Relaxed surfaces of Ti4Al2Bi (P4/mmm)

Miller indices refer to the conventional cell with roughly a = 4.0 Å, c = 30.8 Å. A slab's termination, or an adsorbate's site, needn't be the most stable one. Unless it was free, the lattice is the bulk crystal's, which may come from another functional.

A (114) slab (32 Al, 16 Bi and 64 Ti atoms, net moment 8.8 μB), relaxed in r2SCAN with the first 44 atoms held:
112
Lattice="5.7046 0 0 -0.0007 32.8952 0 0 0 25.2995" pbc="T T F"
Ti 1.426 14.984 10.675
Ti 4.278 14.984 10.675
Ti 1.426 31.411 10.667
Ti 4.278 31.411 10.667
Ti 1.426 6.978 10.756
Ti 4.279 6.978 10.756
Ti 0 20.18 11.076
Ti 0 12.214 11.171
Bi 2.852 20.422 11.166
Bi 2.852 12.449 11.258
Al 0 29.035 11.309
Al 2.852 29.036 11.31
Al 0 4.65 11.415
Al 2.852 4.638 11.411
Ti 1.426 26.661 11.952
Ti 4.278 26.661 11.952
Ti 1.426 2.277 12.058
Ti 4.279 2.277 12.058
Al 0 24.287 12.595
Al 2.852 24.299 12.599
Al 0 32.798 12.701
Al 2.852 32.797 12.7
Bi 2.852 8.51 12.843
Bi 2.852 16.49 12.753
Ti 0 16.695 12.828
Ti 0 8.761 12.936
Ti 1.426 21.959 13.254
Ti 4.278 21.958 13.254
Ti 1.426 30.422 13.343
Ti 4.278 30.422 13.343
Ti 1.426 5.989 13.431
Ti 4.279 5.989 13.431
Ti 1.426 13.995 13.35
Ti 4.279 13.995 13.35
Ti 2.852 11.224 13.846
Ti 2.852 19.191 13.751
Bi 0 19.433 13.841
Bi 0 11.46 13.934
Al 0 28.046 13.985
Al 2.852 28.046 13.985
Al 0 3.648 14.086
Al 2.853 3.66 14.09
Ti 1.426 25.671 14.627
Ti 4.278 25.672 14.627
Bi 2.852 18.391 7.042
Bi 2.848 10.419 7.073
Al 2.854 1.758 7.511
Al 5.702 1.757 7.51
Ti 5.699 10.594 7.748
Ti 0 18.633 7.662
Ti 1.488 16.026 8.146
Ti 4.216 16.026 8.147
Ti 1.455 23.887 8.092
Ti 4.25 23.888 8.092
Ti 1.425 32.35 8.137
Ti 4.279 32.347 8.136
Ti 1.438 8.049 8.236
Ti 4.266 8.054 8.236
Bi 0 21.418 8.22
Bi 0 13.504 8.304
Ti 2.852 21.112 8.437
Ti 2.853 13.144 8.549
Al 0 29.89 8.636
Al 2.852 29.885 8.636
Al 2.854 5.606 8.694
Al 5.703 5.586 8.68
Ti 1.417 27.575 9.347
Ti 4.287 27.574 9.345
Ti 1.426 3.256 9.39
Ti 4.277 3.253 9.39
Ti 2.856 9.775 10.001
Ti 2.852 17.725 10.034
Al 0 25.251 9.988
Al 2.852 25.253 9.989
Al 0.002 0.888 10.067
Al 2.851 0.888 10.067
Bi 0 17.472 10.155
Bi 0.003 9.507 10.272
Ti 1.418 22.903 10.549
Ti 4.285 22.904 10.549
Ti 1.424 1.321 14.707
Ti 4.284 1.317 14.733
Al 2.853 23.304 15.248
Al 0 23.314 15.258
Al 0.002 31.858 15.329
Al 2.845 31.864 15.33
Ti 2.851 15.752 15.462
Ti 2.854 7.81 15.579
Bi -0.001 15.413 15.685
Bi 0.002 7.461 15.824
Ti 1.563 12.965 15.866
Ti 4.14 12.964 15.865
Ti 1.442 20.931 15.922
Ti 4.264 20.931 15.922
Ti 1.427 29.518 15.932
Ti 4.279 29.523 15.931
Ti 1.533 5.023 16.022
Ti 4.159 5.039 16.016
Ti 0.001 18.252 16.335
Ti 0 10.248 16.407
Al 0 27.218 16.657
Al 2.854 27.216 16.657
Al 2.855 2.755 16.805
Al 5.684 2.797 16.768
Bi 2.853 18.487 16.798
Bi 2.852 10.55 16.937
Ti 1.393 0.409 17.206
Ti 4.281 0.387 17.194
Ti 1.426 24.759 17.177
Ti 4.28 24.758 17.177
Al 0.001 22.41 17.794
Al 2.853 22.46 17.794

A (114) slab (32 Al, 16 Bi and 64 Ti atoms, net moment 19.8 μB), relaxed in r2SCAN with the first 48 atoms held:
112
Lattice="5.7046 0 0 -0.0007 32.8952 0 0 0 25.2948" pbc="T T F"
Bi 2.852 16.49 10.72
Al 0 32.798 10.668
Al 2.852 32.797 10.668
Bi 2.852 8.51 10.81
Ti 0 16.695 10.795
Ti 0 8.761 10.903
Ti 1.426 21.959 11.221
Ti 4.278 21.958 11.221
Ti 1.426 13.995 11.318
Ti 4.279 13.995 11.318
Ti 1.426 30.422 11.31
Ti 4.278 30.422 11.31
Ti 1.426 5.989 11.398
Ti 4.279 5.989 11.398
Ti 2.852 19.191 11.718
Ti 2.852 11.224 11.814
Bi 0 19.433 11.808
Bi 0 11.46 11.901
Al 0 28.046 11.952
Al 2.852 28.046 11.952
Al 0 3.648 12.053
Al 2.853 3.66 12.057
Ti 1.426 25.671 12.594
Ti 4.278 25.672 12.594
Ti 1.427 1.288 12.701
Ti 4.279 1.287 12.7
Al 0 23.31 13.241
Al 2.852 23.298 13.237
Al 0 31.808 13.343
Al 2.852 31.808 13.343
Bi 0 15.501 13.395
Bi 0 7.521 13.485
Ti 2.852 15.706 13.471
Ti 2.853 7.772 13.578
Ti 1.426 20.968 13.896
Ti 4.279 20.969 13.896
Ti 1.426 13.006 13.993
Ti 4.279 13.006 13.993
Ti 1.426 29.432 13.985
Ti 4.278 29.432 13.985
Ti 1.427 4.999 14.073
Ti 4.279 5 14.073
Ti 0 18.202 14.394
Ti 0 10.235 14.489
Bi 2.852 18.444 14.483
Bi 2.853 10.471 14.576
Al 0 27.056 14.627
Al 2.852 27.057 14.627
Ti 1.428 3.123 7.544
Ti 4.279 3.088 7.566
Bi 5.704 17.387 7.724
Bi 5.689 9.434 7.828
Al 0.005 0.734 7.987
Al 2.847 0.737 7.987
Al 2.851 25.188 8.042
Al 0 25.252 8.03
Ti 2.835 9.704 8.336
Ti 2.851 17.714 8.265
Ti 1.327 22.959 8.647
Ti 4.377 22.96 8.647
Ti 1.363 7.016 8.846
Ti 4.315 7.002 8.832
Ti 1.343 15.013 8.784
Ti 4.359 15.013 8.784
Ti 1.426 31.333 8.764
Ti 4.276 31.322 8.766
Bi 2.851 12.529 8.929
Bi 2.851 20.501 8.866
Ti 5.704 20.087 9.074
Ti 5.704 12.183 9.2
Al 2.856 28.935 9.23
Al 5.7 28.932 9.226
Al 2.849 4.646 9.368
Al 5.703 4.638 9.377
Ti 1.424 2.277 10.041
Ti 4.277 2.277 10.046
Ti 1.433 26.627 9.958
Ti 4.271 26.626 9.96
Al 2.853 24.283 10.591
Al 5.703 24.301 10.624
Al 0.004 2.661 14.659
Al 2.849 2.679 14.696
Ti 4.28 24.668 15.23
Ti 1.432 0.35 15.323
Ti 4.272 0.349 15.32
Ti 1.429 24.669 15.259
Al 0.002 22.323 15.909
Al 2.85 22.307 15.931
Al 0 30.949 16.038
Al 2.85 30.944 16.038
Ti -0.001 14.766 16.108
Ti 5.703 6.818 16.206
Bi 2.852 14.408 16.343
Bi 2.85 6.438 16.45
Ti 1.286 11.969 16.51
Ti 4.415 11.969 16.511
Ti 1.378 19.957 16.461
Ti 4.326 19.955 16.463
Ti 1.423 28.524 16.539
Ti 4.277 28.527 16.529
Ti 1.331 3.968 16.643
Ti 4.373 3.971 16.642
Ti 2.855 17.234 16.95
Ti 2.85 9.238 17.043
Al 5.702 1.683 17.268
Al 2.854 1.754 17.265
Al 2.856 26.206 17.285
Al 5.691 26.201 17.29
Bi 0.002 17.534 17.477
Bi 5.703 9.553 17.574
Ti 1.431 23.829 17.749
Ti 4.258 23.835 17.749
